Relaxed surfaces of K2ReF8 (Pnma)

Miller indices refer to the conventional cell with roughly a = 8.7 Å, b = 6.0 Å, c = 12.6 Å. A slab's termination, or an adsorbate's site, needn't be the most stable one. Unless it was free, the lattice is the bulk crystal's, which may come from another functional.

A (103) slab (96 F, 24 K and 12 Re atoms, net moment 12 μB), relaxed in r2SCAN:
132
Lattice="5.8456 0 0 0 28.7021 0 0 0 29.3862" pbc="T T F"
F 1.461 0.974 7.768
K 4.384 1.539 7.931
F 3.065 28.061 8.258
F 5.704 28.061 8.258
F 1.461 26.552 8.945
F 0.265 23.688 9.04
F 2.658 23.688 9.04
K 1.461 17.889 9.239
K 4.384 21.283 9.161
Re 1.461 28.438 9.281
F 4.384 18.568 9.412
F 1.461 21.672 9.416
K 4.384 25.905 9.373
F 0.276 1.171 9.83
F 2.646 1.171 9.83
Re 1.461 23.295 10.508
F 0.274 27.713 10.646
F 2.649 27.713 10.646
F 3.213 17.009 10.832
F 5.555 17.009 10.832
F 0.127 19.398 10.89
F 2.796 19.398 10.89
F 3.033 22.305 11.011
F 5.735 22.305 11.011
F 0.279 24.717 11.117
F 2.643 24.717 11.117
F 3.209 14.119 11.254
F 5.559 14.119 11.254
Re 4.384 18.413 11.424
F 1.461 8.88 11.889
K 4.384 9.576 11.938
F 3.208 11.879 11.859
F 5.56 11.879 11.859
K 4.384 0.714 12.092
F 3.062 7.243 12.273
F 5.706 7.243 12.273
F 4.384 20.05 12.443
Re 4.384 13.292 12.509
F 1.461 23.155 12.457
F 0.287 2.871 12.613
F 2.636 2.871 12.613
F 1.461 0.765 12.781
K 1.461 15.67 12.826
F 1.461 5.691 12.885
F 3.199 18.04 12.899
F 5.569 18.04 12.899
K 4.384 23.431 12.948
K 1.461 26.58 12.857
F 4.384 15.174 13.053
K 4.384 5.021 13.238
Re 1.461 7.563 13.295
K 1.461 20.27 13.259
F 4.384 26.884 13.443
F 0.117 13.555 13.577
F 2.806 13.555 13.577
F 0.275 8.971 13.947
F 2.648 8.971 13.947
F 4.384 11.885 13.946
Re 1.461 2.259 14.02
K 1.461 11.429 14.059
F 3.078 1.291 14.357
F 5.691 1.291 14.357
F 0.269 6.773 14.637
F 2.654 6.773 14.637
F 3.203 25.105 14.556
F 5.565 25.105 14.556
F 3.192 21.929 14.75
F 5.577 21.929 14.75
F 0.281 3.598 14.831
F 2.642 3.598 14.831
F 0.155 27.411 15.029
F 2.768 27.411 15.029
K 4.384 17.274 15.327
F 1.461 16.817 15.441
F 3.198 19.731 15.439
F 5.571 19.731 15.439
Re 4.384 26.443 15.366
F 3.04 15.147 15.809
F 5.729 15.147 15.809
F 1.461 1.818 15.943
K 4.384 8.432 16.127
Re 4.384 21.139 16.091
K 1.461 23.681 16.148
F 1.461 13.528 16.334
K 1.461 5.271 16.438
K 4.384 2.122 16.53
F 0.277 10.663 16.488
F 2.646 10.663 16.488
F 4.384 23.011 16.501
K 4.384 13.032 16.56
F 4.384 27.937 16.606
F 3.21 25.831 16.773
F 5.558 25.831 16.773
F 4.384 5.548 16.929
F 1.461 8.652 16.943
Re 1.461 15.41 16.877
F 0.14 21.459 17.113
F 2.783 21.459 17.113
K 1.461 27.988 17.294
K 1.461 19.126 17.448
F 0.285 16.824 17.527
F 2.637 16.824 17.527
F 4.384 19.822 17.497
Re 1.461 10.289 17.963
F 0.287 14.584 18.132
F 2.636 14.584 18.132
F 3.202 3.985 18.269
F 5.566 3.985 18.269
F 0.11 6.397 18.375
F 2.813 6.397 18.375
F 3.05 9.304 18.496
F 5.719 9.304 18.496
F 0.29 11.693 18.554
F 2.632 11.693 18.554
F 3.197 0.989 18.74
F 5.572 0.989 18.74
Re 4.384 5.407 18.879
F 3.199 27.531 19.556
F 5.569 27.531 19.556
K 1.461 2.797 20.013
F 4.384 7.03 19.97
F 1.461 10.134 19.974
Re 4.384 0.264 20.106
K 4.384 10.813 20.147
K 1.461 7.42 20.226
F 3.188 5.014 20.347
F 5.58 5.014 20.347
F 4.384 2.15 20.441
F 0.142 0.641 21.128
F 2.781 0.641 21.128
K 1.461 27.163 21.455
F 4.384 27.728 21.618

A (012) slab (96 F, 24 K and 12 Re atoms, net moment 12 μB), relaxed in r2SCAN:
132
Lattice="8.6221 0 0 0 17.0715 0 0 0 29.5902" pbc="T T F"
F 5.469 13.123 7.776
F 6.68 11.188 8.187
F 3.044 9.872 8.346
F 0.859 9.225 8.548
F 2.01 6.886 8.624
F 7.742 13.328 8.59
F 4.117 7.983 8.936
K 1.481 12.101 8.956
K 7.977 15.96 8.991
Re 6.149 12.538 9.428
Re 2.381 8.521 9.46
F 6.883 6.328 9.603
K 6.942 8.775 9.717
F 4.264 12.818 9.745
F 6.023 14.466 9.687
F 1.777 14.633 9.671
F 7.563 2.632 9.889
F 5.431 10.889 10.118
F 6.399 0.643 10.28
K 0.203 5.108 10.317
F 7.721 11.684 10.263
F 0.884 7.991 10.543
F 5.281 2.748 10.68
F 2.318 9.997 10.683
F 3.429 15.856 10.82
F 1.184 16.663 10.765
K 4.957 5.583 10.906
F 3.111 7.701 11.005
K 2.967 1.487 11.167
F 8.591 14.722 11.252
F 6.05 12.861 11.381
F 1.757 13.076 11.42
Re 6.85 2.033 11.562
Re 1.862 15.023 11.566
F 6.919 3.966 11.81
F 2.528 4.084 11.8
F 0.106 2.385 11.873
F 5.435 9.075 12.047
F 7.592 0.404 12.244
K 5.8 15.451 12.151
F 5.303 1.129 12.376
K 3.95 11.474 12.354
F 6.627 7.138 12.526
F 3.384 14.308 12.561
F 7.726 9.267 12.773
F 2.261 16.461 12.837
K 8.185 12.122 12.945
F 0.929 5.341 12.964
F 3.227 6.044 13.016
F 1.11 14.489 13.239
K 1.506 8.062 13.264
F 4.35 4.056 13.386
F 6.942 2.351 13.498
F 2.543 2.487 13.541
Re 2.483 4.434 13.727
Re 6.185 8.584 13.737
F 6.104 10.539 13.861
F 1.812 10.606 13.939
F 4.313 8.951 14.066
F 7.52 15.749 14.2
K 7.146 4.951 14.304
K 0.487 0.896 14.469
F 5.456 6.99 14.516
F 7.751 7.732 14.555
F 6.382 13.764 14.566
F 0.925 3.735 14.672
F 5.236 15.867 14.918
F 2.071 5.838 15.024
F 3.44 11.87 15.036
K 4.798 1.635 15.121
F 1.145 12.613 15.074
K 2.835 14.651 15.286
F 3.209 3.854 15.391
F 0.002 10.651 15.524
F 6.123 8.997 15.651
F 1.793 9.064 15.729
Re 1.874 11.019 15.853
Re 6.794 15.168 15.863
F 6.854 0.044 16.05
F 2.631 0.18 16.093
F 0.039 15.547 16.204
K 5.817 11.541 16.326
F 5.421 5.113 16.351
K 3.874 7.48 16.646
F 7.538 13.558 16.574
F 5.24 14.261 16.626
F 6.572 3.141 16.754
F 3.415 10.336 16.817
F 7.695 5.294 17.029
F 2.316 12.464 17.065
F 0.992 1.402 17.215
K 8.261 8.128 17.237
F 3.281 2.126 17.346
K 1.489 4.152 17.439
F 1.124 10.527 17.543
F 4.417 0.145 17.717
F 6.839 15.518 17.791
F 2.608 15.636 17.78
Re 2.539 0.498 18.028
Re 6.173 4.579 18.024
F 6.068 6.526 18.17
F 1.739 6.741 18.209
F 4.28 4.881 18.339
K 7.278 1.043 18.423
F 7.422 11.902 18.585
K 0.646 14.019 18.684
F 5.495 2.94 18.825
F 7.74 3.747 18.77
F 6.629 9.605 18.908
F 0.97 16.854 18.911
F 5.195 11.611 19.047
F 2.088 1.888 19.31
F 3.41 7.918 19.327
K 4.514 14.494 19.273
F 1.12 8.714 19.472
F 3.252 16.97 19.702
F 8.575 6.784 19.846
F 6.088 4.969 19.919
F 1.712 5.136 19.904
K 2.631 10.827 19.873
F 2.572 13.275 19.987
Re 6.693 11.081 20.13
Re 1.838 7.065 20.162
K 3.666 3.643 20.599
K 5.792 7.501 20.634
F 8.428 11.619 20.654
F 3.431 6.275 21
F 5.17 10.377 21.042
F 6.321 12.716 20.966
F 7.355 9.731 21.244
F 2.369 8.414 21.403
F 1.157 6.48 21.814

A (100) slab (64 F, 16 K and 8 Re atoms, net moment 8 μB), relaxed in r2SCAN:
88
Lattice="5.8456 0 0 0 12.44 0 0 0 33.6983" pbc="T T F"
K 4.384 2.627 8.075
F 1.461 2.069 8.181
F 3.055 0.751 9.244
F 5.714 0.751 9.244
F 3.218 7.249 9.201
F 5.55 7.249 9.201
Re 1.461 1.477 10.046
F 0.274 3.044 9.994
F 2.649 3.044 9.994
K 1.461 5.467 10.09
F 3.212 9.173 10.515
F 5.557 9.173 10.515
F 1.461 12.058 10.487
F 4.384 5.646 10.56
Re 4.384 7.638 10.678
K 4.384 11.501 10.966
F 0.275 1.358 11.573
F 2.648 1.358 11.573
F 0.132 7.031 11.57
F 2.791 7.031 11.57
K 4.384 3.526 12.243
F 4.384 8.438 12.466
F 1.461 4.128 12.588
K 1.461 8.989 12.77
F 3.208 11.133 13.377
F 5.56 11.133 13.377
F 3.077 5.349 13.713
F 5.692 5.349 13.713
K 1.461 0.759 13.994
F 0.283 3.101 14.416
F 2.639 3.101 14.416
F 4.384 0.444 14.543
Re 1.461 4.665 14.463
F 1.461 6.569 14.847
Re 4.384 10.969 14.934
F 3.202 9.418 14.962
F 5.566 9.418 14.962
K 4.384 7.025 15.293
F 0.15 11.669 15.688
F 2.772 11.669 15.688
F 0.287 4.811 16.011
F 2.636 4.811 16.011
K 4.384 2.619 16.501
F 4.384 10.43 16.787
F 1.461 2.01 16.911
K 1.461 9.821 17.198
F 3.21 7.629 17.687
F 5.558 7.629 17.687
F 3.073 0.771 18.01
F 5.695 0.771 18.01
K 1.461 5.415 18.405
F 0.279 3.022 18.736
F 2.643 3.022 18.736
Re 1.461 1.471 18.765
F 4.384 5.871 18.851
Re 4.384 7.775 19.235
F 1.461 11.996 19.155
F 3.206 9.339 19.282
F 5.562 9.339 19.282
K 4.384 11.681 19.704
F 0.154 7.091 19.985
F 2.769 7.091 19.985
F 0.285 1.307 20.321
F 2.637 1.307 20.321
K 4.384 3.451 20.928
F 4.384 8.312 21.11
F 1.461 4.002 21.233
K 1.461 8.914 21.456
F 3.055 5.409 22.128
F 5.714 5.409 22.128
F 3.197 11.082 22.125
F 5.571 11.082 22.125
K 1.461 0.939 22.732
Re 1.461 4.802 23.02
F 1.461 6.794 23.138
F 4.384 0.382 23.211
F 0.289 3.267 23.183
F 2.634 3.267 23.183
K 4.384 6.973 23.609
F 3.197 9.396 23.704
F 5.572 9.396 23.704
Re 4.384 10.963 23.652
F 0.295 5.191 24.498
F 2.627 5.191 24.498
F 0.132 11.689 24.454
F 2.791 11.689 24.454
F 4.384 10.371 25.517
K 1.461 9.813 25.623

A (101) slab (64 F, 16 K and 8 Re atoms, net moment 8 μB), relaxed in r2SCAN+rVV10:
88
Lattice="5.7845 0 0 0 14.956 0 0 0 33.2473" pbc="T T F"
K 4.338 1.901 8.021
F 1.446 1.578 8.4
F 0.255 3.444 9.266
F 2.637 3.444 9.266
F 3.025 1.158 10.051
F 5.652 1.158 10.051
Re 1.446 2.249 10.244
F 1.446 5.792 10.727
K 4.338 5.072 10.831
F 3.042 7.449 10.928
F 5.634 7.449 10.928
F 1.446 9.071 11.368
F 0.255 3.068 11.543
F 2.637 3.068 11.543
F 1.446 1.047 11.734
K 4.338 9.636 11.734
Re 1.446 7.243 11.985
K 4.338 0.916 12.408
F 0.257 5.909 12.779
F 2.635 5.909 12.779
F 3.168 11.506 13.071
F 5.509 11.506 13.071
F 0.261 8.174 13.223
F 2.631 8.174 13.223
F 3.168 13.798 13.469
F 5.509 13.798 13.469
K 1.446 3.796 13.886
Re 4.338 12.484 14.281
F 4.338 3.843 14.489
F 3.161 1.752 14.636
F 5.516 1.752 14.636
K 4.338 6.646 14.827
K 1.446 10.119 14.751
F 4.338 10.639 14.987
F 0.153 12.299 15.303
F 2.739 12.299 15.303
F 1.446 6.365 15.469
K 1.446 14.618 15.502
F 4.338 13.954 15.561
Re 4.338 2.552 15.97
F 0.158 3.57 16.145
F 2.734 3.57 16.145
F 0.268 8.276 16.318
F 2.624 8.276 16.318
F 3.16 1.339 16.929
F 5.517 1.339 16.929
F 3.05 6.044 17.102
F 5.626 6.044 17.102
Re 1.446 7.062 17.277
K 4.338 9.953 17.746
F 1.446 10.617 17.686
F 4.338 3.249 17.778
F 3.045 12.271 17.944
F 5.632 12.271 17.944
F 1.446 13.932 18.261
K 1.446 2.968 18.421
K 4.338 14.451 18.496
F 0.269 7.863 18.612
F 2.624 7.863 18.612
F 1.446 5.771 18.759
Re 1.446 12.086 18.966
K 4.338 5.819 19.361
F 0.276 10.773 19.779
F 2.617 10.773 19.779
F 3.153 1.44 20.024
F 5.524 1.44 20.024
F 0.276 13.064 20.176
F 2.617 13.064 20.176
F 3.149 3.705 20.468
F 5.528 3.705 20.468
K 1.446 8.698 20.84
Re 4.338 2.371 21.262
F 4.338 8.567 21.513
K 1.446 14.934 21.513
F 3.147 6.546 21.705
F 5.529 6.546 21.705
F 4.338 0.543 21.879
F 0.15 2.165 22.319
F 2.742 2.165 22.319
K 1.446 4.542 22.416
F 4.338 3.822 22.521
Re 4.338 7.365 23.003
F 0.133 8.456 23.196
F 2.759 8.456 23.196
F 3.147 6.17 23.981
F 5.529 6.17 23.981
F 4.338 8.036 24.848
K 1.446 7.713 25.227

A (101) slab (64 F, 16 K and 8 Re atoms, net moment 8 μB), relaxed in r2SCAN+rVV10 with the first 52 atoms held:
88
Lattice="5.7845 0 0 0 14.956 0 0 0 31.894" pbc="T T F"
F 0.268 5.925 12.101
F 2.624 5.925 12.101
F 3.163 11.542 12.388
F 5.514 11.542 12.388
F 0.271 8.221 12.521
F 2.621 8.221 12.521
F 3.16 13.838 12.808
F 5.516 13.838 12.808
K 1.446 3.821 13.221
Re 4.338 12.506 13.614
F 4.338 3.848 13.858
F 3.163 1.748 13.982
F 5.514 1.748 13.982
K 4.338 6.673 14.088
K 1.446 10.091 14.052
F 4.338 10.677 14.305
F 0.164 12.319 14.616
F 2.728 12.319 14.616
F 1.446 6.382 14.765
F 4.338 13.952 14.898
K 1.446 14.688 14.869
Re 4.338 2.549 15.32
F 0.164 3.551 15.503
F 2.728 3.551 15.503
F 0.268 8.294 15.618
F 2.624 8.294 15.618
F 3.16 1.32 16.276
F 5.516 1.32 16.276
F 3.057 6.063 16.391
F 5.62 6.063 16.391
Re 1.446 7.066 16.574
K 4.338 9.883 17.025
F 1.446 10.618 16.996
F 4.338 3.232 17.129
F 3.057 12.251 17.278
F 5.62 12.251 17.278
F 1.446 13.894 17.589
K 1.446 2.942 17.806
K 4.338 14.479 17.842
F 0.271 7.866 17.912
F 2.621 7.866 17.912
F 1.446 5.767 18.036
Re 1.446 12.064 18.28
K 4.338 5.794 18.673
F 0.268 10.732 19.086
F 2.624 10.732 19.086
F 3.163 1.393 19.373
F 5.514 1.393 19.373
F 0.271 13.028 19.506
F 2.621 13.028 19.506
F 3.16 3.689 19.793
F 5.516 3.689 19.793
F 1.446 1.161 8.061
F 0.25 3.07 8.687
F 2.642 3.07 8.687
Re 1.446 2.019 9.732
F 2.936 0.767 9.765
F 5.74 0.767 9.765
K 4.338 4.85 9.868
F 1.446 5.783 10.044
F 3.047 7.429 10.246
F 5.63 7.429 10.246
F 1.446 9.075 10.631
K 1.446 13.596 10.782
F 0.248 3.007 10.959
F 2.644 3.007 10.959
K 4.338 9.549 11.002
Re 1.446 7.235 11.282
F 1.446 1.075 11.519
K 4.338 1.18 11.816
K 1.446 8.435 20.078
F 4.338 8.54 20.375
Re 4.338 2.379 20.612
K 1.446 0.065 20.892
F 3.14 6.607 20.935
F 5.537 6.607 20.935
K 4.338 10.974 21.112
F 4.338 0.54 21.263
F 0.155 2.186 21.648
F 2.737 2.186 21.648
F 4.338 3.831 21.85
K 1.446 4.764 22.026
F 0.044 8.847 22.129
F 2.848 8.847 22.129
Re 4.338 7.595 22.162
F 3.143 6.544 23.207
F 5.534 6.544 23.207
F 4.338 8.453 23.833

A (011) slab (96 F, 24 K and 12 Re atoms, net moment 12 μB), relaxed in r2SCAN+rVV10:
132
Lattice="8.4792 0 0 0 13.6105 0 0 0 30.9004" pbc="T T F"
F 7.464 4.232 7.802
F 5.254 11.037 7.802
K 7.778 0.639 8.12
K 4.941 7.444 8.12
F 5.19 4.785 8.464
F 7.528 11.591 8.464
F 6.161 2.597 8.819
F 6.558 9.403 8.819
F 6.924 6.198 9.133
F 5.794 13.003 9.133
F 2.588 6.337 9.154
F 1.652 13.142 9.154
K 2.85 3.721 9.317
K 1.389 10.526 9.317
F 1.096 1.806 9.577
Re 6.745 4.315 9.554
F 3.143 8.611 9.577
Re 5.974 11.12 9.554
F 3.331 1.023 9.841
F 0.151 4.652 9.778
F 0.909 7.828 9.841
F 4.089 11.457 9.778
F 8.35 0.123 10.649
F 5.159 3.817 10.607
F 4.369 6.929 10.649
F 7.56 10.623 10.607
F 7.405 2.964 10.736
F 5.314 9.769 10.736
Re 1.774 0.49 10.833
Re 2.466 7.295 10.833
K 5.627 1.108 11.239
K 7.092 7.913 11.239
F 6.852 5.256 11.28
F 2.596 5.406 11.306
F 5.867 12.062 11.28
F 1.644 12.211 11.306
F 2.222 2.241 11.585
F 2.018 9.046 11.585
F 3.3 0.093 11.982
F 0.94 6.898 11.982
F 1.043 0.519 12.595
K 0.472 4.16 12.621
F 3.196 7.325 12.595
K 3.767 10.965 12.621
F 7.377 1.974 13.049
K 4.748 5.089 13.039
F 5.342 8.779 13.049
K 7.971 11.895 13.039
F 5.113 2.373 13.706
F 7.605 9.179 13.706
F 6.192 0.237 14.024
F 6.527 7.043 14.024
K 2.794 1.28 14.443
F 2.534 3.92 14.368
F 6.77 3.868 14.392
K 1.446 8.085 14.443
F 1.706 10.726 14.368
F 5.948 10.673 14.392
Re 6.67 1.966 14.813
Re 6.049 8.771 14.813
F 3.152 6.17 14.925
F 1.088 12.976 14.925
F 0.073 2.377 14.997
F 4.167 9.182 14.997
F 0.875 5.415 15.06
F 3.365 12.22 15.06
F 5.114 1.39 15.84
F 7.604 8.196 15.84
F 4.312 4.428 15.903
F 8.406 11.233 15.903
F 7.391 0.635 15.975
F 5.327 7.44 15.975
Re 2.43 4.839 16.088
Re 1.809 11.645 16.088
F 2.531 2.937 16.508
F 6.773 2.885 16.533
K 7.033 5.525 16.457
F 1.709 9.742 16.508
F 5.945 9.69 16.533
K 5.685 12.331 16.457
F 1.952 6.568 16.877
F 2.287 13.373 16.877
F 0.874 4.432 17.195
F 3.366 11.237 17.195
K 0.508 1.716 17.861
F 3.137 4.831 17.851
K 3.732 8.521 17.861
F 1.102 11.636 17.851
K 4.712 2.646 18.279
F 5.283 6.286 18.306
K 8.007 9.451 18.279
F 7.436 13.091 18.306
F 7.54 6.713 18.918
F 5.179 13.518 18.918
F 6.461 4.565 19.315
F 6.257 11.37 19.315
F 6.836 1.4 19.595
F 2.612 1.549 19.62
F 5.883 8.205 19.595
F 1.627 8.354 19.62
K 1.387 5.697 19.662
K 2.852 12.502 19.662
Re 6.013 6.315 20.068
Re 6.706 13.121 20.068
F 3.165 3.841 20.165
F 1.074 10.646 20.165
F 0.919 2.988 20.293
F 4.11 6.682 20.251
F 3.32 9.793 20.293
F 0.13 13.487 20.251
F 4.391 2.153 21.123
F 7.57 5.782 21.06
F 8.328 8.958 21.123
F 5.148 12.587 21.06
Re 2.505 2.49 21.347
F 5.336 4.999 21.323
Re 1.734 9.295 21.347
F 7.383 11.804 21.323
K 7.09 3.085 21.584
K 5.629 9.89 21.584
F 6.827 0.468 21.747
F 5.892 7.274 21.747
F 2.685 0.608 21.767
F 1.555 7.413 21.767
F 1.921 4.208 22.081
F 2.319 11.013 22.081
F 0.951 2.02 22.437
F 3.289 8.825 22.437
K 3.538 6.166 22.78
K 0.701 12.972 22.78
F 3.225 2.574 23.098
F 1.015 9.379 23.098

A (013) slab (128 F, 32 K and 16 Re atoms, net moment 16 μB), relaxed in r2SCAN+rVV10:
176
Lattice="8.4792 0 0 0 21.2821 0 0 0 30.2843" pbc="T T F"
F 1.799 2.439 7.842
F 2.44 13.08 7.842
F 7.232 7.879 8.949
F 5.487 18.52 8.949
F 6.124 5.817 8.987
F 6.595 16.458 8.987
F 3.393 3.601 9.109
F 0.847 14.242 9.109
F 1.093 4.264 9.235
F 3.147 14.905 9.235
F 1.779 0.648 9.317
F 2.461 11.289 9.317
F 8.422 2.231 9.401
F 4.297 12.872 9.401
Re 1.837 2.579 9.707
Re 2.403 13.22 9.707
K 2.821 6.141 9.91
F 5.007 7.742 9.895
K 1.419 16.782 9.91
F 7.712 18.383 9.895
K 0.43 9.777 9.956
K 3.809 20.418 9.956
K 5.821 3.266 10.156
K 6.898 13.907 10.156
F 3.448 1.761 10.528
Re 6.644 6.884 10.475
F 0.791 12.402 10.528
Re 6.075 17.525 10.475
F 0.066 7.212 10.745
K 4.604 10.337 10.66
F 4.173 17.853 10.745
K 8.115 20.978 10.66
F 7.469 5.179 10.764
F 5.249 15.82 10.764
F 6.724 8.754 11.117
F 5.995 19.395 11.117
F 2.257 3.798 11.217
F 5.167 5.769 11.164
F 2.502 8.627 11.17
F 1.983 14.439 11.217
F 7.552 16.41 11.164
F 1.738 19.268 11.17
F 1.147 1.772 11.316
F 3.093 12.413 11.316
F 6.207 1.001 12.226
F 6.512 11.642 12.226
F 7.375 3.008 12.274
F 5.344 13.649 12.274
F 6.844 6.788 12.418
F 5.875 17.429 12.418
F 2.535 6.697 12.501
F 1.705 17.338 12.501
F 0.862 9.573 12.551
F 3.378 20.214 12.551
F 4.3 8.316 12.742
F 8.418 18.957 12.742
F 3.109 10.294 12.808
F 1.131 20.935 12.808
K 0.486 5.004 13.032
K 3.753 15.645 13.032
F 5.125 2.982 13.065
Re 2.424 8.545 13.124
F 7.594 13.623 13.065
Re 1.816 19.186 13.124
K 2.828 1.641 13.24
K 1.412 12.282 13.24
K 7.041 9.055 13.719
K 5.677 19.696 13.719
Re 6.686 2.08 13.794
Re 6.033 12.721 13.794
K 4.74 5.605 13.869
F 0.875 7.623 13.859
K 7.979 16.246 13.869
F 3.365 18.264 13.859
F 7.424 0.349 14.094
F 5.295 10.99 14.094
F 0.087 2.359 14.154
F 4.153 13 14.154
F 5.147 1.046 14.399
F 6.775 3.93 14.418
F 7.572 11.687 14.399
F 5.943 14.571 14.418
F 2.563 3.943 14.544
F 1.677 14.584 14.544
F 3.157 7.621 14.622
F 1.083 18.262 14.622
F 1.957 9.606 14.695
F 2.282 20.247 14.695
F 6.522 6.959 15.589
F 6.197 17.6 15.589
F 6.802 1.981 15.74
F 5.322 8.944 15.663
F 5.917 12.622 15.74
F 7.396 19.585 15.663
F 2.536 1.995 15.866
F 0.907 4.879 15.885
F 1.704 12.636 15.866
F 3.333 15.52 15.885
F 4.327 3.566 16.13
F 8.392 14.207 16.13
F 3.184 5.575 16.191
F 1.055 16.216 16.191
K 0.5 0.319 16.415
F 7.604 8.942 16.426
K 3.739 10.96 16.415
F 5.114 19.583 16.426
Re 2.447 3.844 16.49
Re 1.793 14.485 16.49
K 1.438 7.511 16.565
K 2.802 18.152 16.565
K 7.067 4.283 17.044
K 5.651 14.924 17.044
F 0.885 2.942 17.219
Re 6.056 8.02 17.161
F 3.354 13.583 17.219
Re 6.663 18.661 17.161
K 4.726 0.921 17.252
K 7.993 11.562 17.252
F 5.371 6.271 17.477
F 4.179 8.249 17.542
F 7.348 16.912 17.477
F 0.061 18.89 17.542
F 7.617 6.992 17.733
F 5.101 17.633 17.733
F 5.944 9.868 17.783
F 6.775 20.509 17.783
F 1.635 9.777 17.867
F 2.604 20.418 17.867
F 3.135 2.916 18.01
F 1.104 13.557 18.01
F 1.967 4.924 18.059
F 2.272 15.565 18.059
F 5.387 4.152 18.968
F 7.332 14.793 18.968
F 0.927 0.156 19.12
F 6.496 2.126 19.067
F 5.977 7.939 19.114
F 3.312 10.797 19.12
F 6.223 12.767 19.067
F 6.742 18.58 19.114
F 1.755 7.812 19.167
F 2.485 18.453 19.167
F 3.23 0.745 19.52
F 8.413 9.353 19.539
F 1.01 11.386 19.52
F 4.306 19.995 19.539
K 3.875 6.228 19.624
K 0.364 16.869 19.624
F 7.688 4.164 19.756
Re 1.835 9.682 19.809
F 5.031 14.805 19.756
Re 2.405 20.323 19.809
K 1.581 2.658 20.128
K 2.658 13.299 20.128
K 8.049 6.788 20.328
K 4.67 17.429 20.328
F 3.472 8.824 20.39
K 5.658 10.425 20.374
F 0.767 19.465 20.39
K 7.061 21.066 20.374
Re 6.076 3.346 20.577
Re 6.642 13.987 20.577
F 4.182 3.693 20.884
F 0.058 14.334 20.884
F 5.332 1.66 21.05
F 6.018 5.276 20.967
F 7.386 12.301 21.05
F 6.7 15.917 20.967
F 7.632 2.323 21.175
F 5.086 12.964 21.175
F 1.884 0.108 21.297
F 1.247 8.686 21.335
F 2.355 10.749 21.297
F 2.993 19.327 21.335
F 6.039 3.486 22.442
F 6.68 14.127 22.442
